MgTlO6Br (P-31m)

This crystal was modelled from MgTlO6I (P312; itself a constructed crystal) by replacing I by Br, then rearranging the Mg and Br atoms into a pattern of space group P-31m.

Structure relaxed by r2SCAN in the program VASP. Relaxed separately: PBEsol (VASP) and the machine-learned potential MACE-MPA-0.

Computing times, on virtual CPUs of a shared Intel Xeon server
Method | k-points | One run
r2SCAN (VASP) | 7×7×3 | not given
r2SCAN (GPAW) | 7×7×3 | 26 min on 8 CPUs
PBEsol (VASP) | 7×7×3 | not given
r2SCAN-L (VASP) | 7×7×3 | not given
SCAN (VASP) | 7×7×3 | not given
MACE-MPA-0 | n/a | under 1 s on 1 CPU
One run is the wall time to compute the 18-atom cell from scratch, at fixed geometry with those k-points, plus any analysis of its bands, orbitals and charges, which differs between methods.

A machine-learned potential finds that this structure, once disturbed, distorts and gains at least 149 meV per atom. The formation energy's elemental references include the Br2 molecule.

data_MgTlO6Br
_symmetry_space_group_name_H-M 'P-31m'
_symmetry_Int_Tables_number 162
_cell_length_a 5.326
_cell_length_b 5.326
_cell_length_c 9.294
_cell_angle_alpha 90
_cell_angle_beta 90
_cell_angle_gamma 120
loop_
_atom_site_label
_atom_site_fract_x
_atom_site_fract_y
_atom_site_fract_z
O1 0 0.3462 0.1089
O2 0 0.3647 0.6187
Mg1 0.3333 0.6667 0
Br1 0.3333 0.6667 0.5
Tl1 0 0 0.2236

Mg has 6 O at 2.01 Å; Tl has 6 O at 2.13 to 2.43 Å; Br has 6 O at 2.03 Å.

Formation energy (eV/atom): r2SCAN gives −0.241, PBEsol gives −0.329, MACE-MPA-0 gives −0.465
Volume per atom (Å³): r2SCAN gives 12.69, PBEsol gives 12.62, MACE-MPA-0 gives 13.28

It has no band gap in r2SCAN.

At 0 K, MACE-MPA-0 finds it unstable, with imaginary vibration at the zone centre (down to 366i cm⁻¹). In r2SCAN another ordering, of space group P-31c, lies 403 meV/atom lower.